Relaxed structures from a DFT study of N on O's site in amorphous InGaZnO4 of low density (5.53 g/cm³)

They can include metastable forms and reference structures, such as a clean host or a free molecule. Learned potentials proposed many of the starting structures, and made any amorphous part.

A periodic cell (Ga24In24NO95Zn24, charge -1), relaxed in HSE06:
168
Lattice="13.19 0 0 0 13.19 0 0 0 13.19" pbc="T T T"
O 1.651 3.652 0.004
Zn 8.408 7.661 0.133
In 8.025 4.749 0.157
O 11.334 11.676 0.329
O 5.652 0.909 0.366
In 11.379 4.682 0.376
Zn 12.707 7.758 0.418
Ga 3.158 7.207 0.468
O 0.361 0.738 0.553
O 9.724 8.932 0.623
Ga 5.777 9.391 0.598
Zn 9.438 12.552 0.599
O 9.906 1.241 0.72
O 4.414 3.781 0.665
O 4.63 8.033 1.168
O 7.423 3.021 1.263
Zn 11.757 1.213 1.43
O 7.653 6.415 1.527
O 0.699 11.175 1.586
Zn 1.407 4.474 1.745
O 9.754 4.683 1.699
O 2.353 6.273 1.8
O 3.377 12.606 1.807
O 12.74 4.749 2.004
Ga 12.098 11.295 1.961
Zn 1.489 12.999 1.965
O 8.777 11.553 2.084
In 6.474 1.29 2.207
O 13.11 7.863 2.252
O 6.734 9.188 2.254
In 9.197 2.702 2.426
Ga 4.236 3.841 2.475
In 9.084 9.572 2.525
In 5.991 7.103 2.648
O 11.252 2.474 2.937
O 11.638 12.829 2.909
O 2.544 3.641 3.065
O 5.237 5.23 3.13
Ga 1.391 7.146 3.1
O 11.186 10.182 3.107
O 6.099 12.665 3.201
O 8.219 1.15 3.336
O 5.355 2.626 3.382
In 9.135 5.929 3.351
O 9.796 7.864 3.422
Ga 4.303 12.355 3.362
O 0.929 0.822 3.538
Ga 11.987 4.087 3.531
Zn 11.705 8.319 3.523
Ga 6.099 9.938 3.881
In 8.124 12.382 3.86
Zn 12.279 1.114 4.048
O 4.435 10.67 4.045
O 8.367 3.958 4.117
Ga 6.557 4.451 4.246
O 2.231 8.348 4.224
O 10.922 5.288 4.373
O 7.195 6.333 4.352
O 3.68 0.46 4.483
O 0.962 5.927 4.488
O 7.739 10.379 4.522
Zn 11.127 11.632 4.498
O 5.433 8.326 4.573
Zn 1.654 4.114 4.698
O 13.029 3.364 4.93
Ga 1.979 0.893 4.965
Zn 3.619 9.244 5.181
In 4.733 2.059 5.332
O 12.485 8.048 5.331
O 9.465 12.086 5.487
Zn 1.249 7.529 5.644
Zn 12.068 6.148 5.657
O 11.61 1.168 5.811
O 2.519 2.575 5.845
O 5.825 3.746 5.779
Ga 6.531 7.398 5.765
O 12.252 11.041 5.887
Zn 9.017 3.723 6.142
O 1.65 12.947 6.358
Ga 12.235 2.749 6.515
O 7.951 8.274 6.533
In 8.376 10.453 6.735
O 8.121 5.315 6.874
In 11.901 9.244 6.865
In 10.051 0.315 6.97
O 4.868 0.859 6.99
O 8.701 1.938 6.99
O 5.434 6.636 6.988
O 10.818 3.735 7.127
O 10.713 6.713 7.133
O 3.431 9.634 7.115
O 6.487 11.15 7.219
Zn 6.25 4.903 7.298
O 13.061 5.383 7.381
Ga 8.893 6.905 7.395
In 13.165 12.131 7.38
O 1.433 7.589 7.489
Ga 2 2.891 7.642
O 10.084 9.585 7.752
In 3.184 13.016 7.757
O 0.269 2.38 7.876
O 2.437 4.558 8.142
Ga 11.355 5.232 8.055
O 0.283 10.054 8.134
Ga 2.022 9.174 8.177
Zn 5.095 10.247 8.246
Zn 6.852 12.71 8.211
O 8.803 12.256 8.275
Ga 1.321 6.005 8.411
N 11.588 13.099 8.415
Zn 5.15 2.052 8.51
Zn 4.977 7.365 8.728
O 3.093 1.828 8.768
O 5.484 3.926 8.848
In 8.267 2.197 8.984
O 3.992 11.671 9.055
O 1.38 12.757 9.053
O 8.924 7.305 9.193
O 6.574 1.054 9.256
O 3.245 6.719 9.441
O 5.845 8.932 9.4
In 12.98 0.989 9.548
Zn 3.833 4.846 9.513
Ga 10.016 8.874 9.496
O 8.252 4.15 9.561
O 11.236 5.218 9.873
O 11.724 8.112 9.871
O 1.911 9.125 10.049
In 10.15 12.491 9.98
O 6.023 6.276 10.071
Ga 6.612 4.597 10.249
O 0.804 6.371 10.219
In 13.006 9.794 10.3
O 11.08 10.618 10.321
O 9.368 1.244 10.369
In 7.288 7.858 10.545
Ga 2.86 1.858 10.631
In 2.607 11.766 10.593
Zn 9.443 5.255 10.652
Ga 12.219 6.536 10.699
O 1.037 1.998 10.924
Ga 2.289 7.376 10.906
O 8.863 9.316 10.874
O 3.638 3.485 10.978
O 11.739 0.55 11.245
O 0.673 11.415 11.432
O 3.421 0.366 11.475
O 6.615 3.985 11.938
O 8.396 6.349 11.892
In 10.316 2.007 11.993
O 9.05 11.808 11.998
Zn 7.538 10.644 12.052
O 9.771 4.01 12.243
O 3.265 6.103 12.183
In 10.478 10.102 12.296
O 3.185 10.945 12.442
Zn 12.701 12.607 12.439
O 12.043 6.332 12.516
O 6.909 8.74 12.513
O 12.583 9.287 12.453
Ga 3.247 4.306 12.557
Ga 0.57 2.277 12.685
O 1.948 8.204 12.672
Zn 5.845 2.663 12.961
O 12.059 2.817 12.988
In 1.353 10.197 13.077
In 4.387 12.526 13.147
O 5.93 11.093 13.167
